Relaxed crystal structures

In2TiBr6 (Fm-3m), relaxed in r2SCAN+rVV10:
{"group": "Fm-3m", "cell": {"a": 10.197}, "sites": [["In", "8c", 0.25, 0.25, 0.25], ["Ti", "4a", 0, 0, 0], ["Br", "24e", 0.2451, 0, 0]]}

Cs6OI2 (Fm-3m), relaxed in r2SCAN+rVV10:
{"group": "Fm-3m", "cell": {"a": 12.457}, "sites": [["I", "8c", 0.25, 0.25, 0.25], ["O", "4a", 0, 0, 0], ["Cs", "24e", 0.23, 0, 0]]}

K6OI2 (Fm-3m), relaxed in r2SCAN+rVV10:
{"group": "Fm-3m", "cell": {"a": 11.199}, "sites": [["I", "8c", 0.25, 0.25, 0.25], ["O", "4a", 0, 0, 0], ["K", "24e", 0.2324, 0, 0]]}

K2PtI6 (Fm-3m), relaxed in r2SCAN+rVV10:
{"group": "Fm-3m", "cell": {"a": 11.101}, "sites": [["K", "8c", 0.25, 0.25, 0.25], ["Pt", "4a", 0, 0, 0], ["I", "24e", 0.2415, 0, 0]]}

Cs2PtAt6 (Fm-3m), relaxed in r2SCAN+rVV10:
{"group": "Fm-3m", "cell": {"a": 11.573}, "sites": [["Cs", "8c", 0.25, 0.25, 0.25], ["Pt", "4a", 0, 0, 0], ["At", "24e", 0.2412, 0, 0]]}

Tl2GeBr6 (Fm-3m), relaxed in r2SCAN+rVV10:
{"group": "Fm-3m", "cell": {"a": 10.177}, "sites": [["Tl", "8c", 0.25, 0.25, 0.25], ["Ge", "4a", 0, 0, 0], ["Br", "24e", 0.244, 0, 0]]}
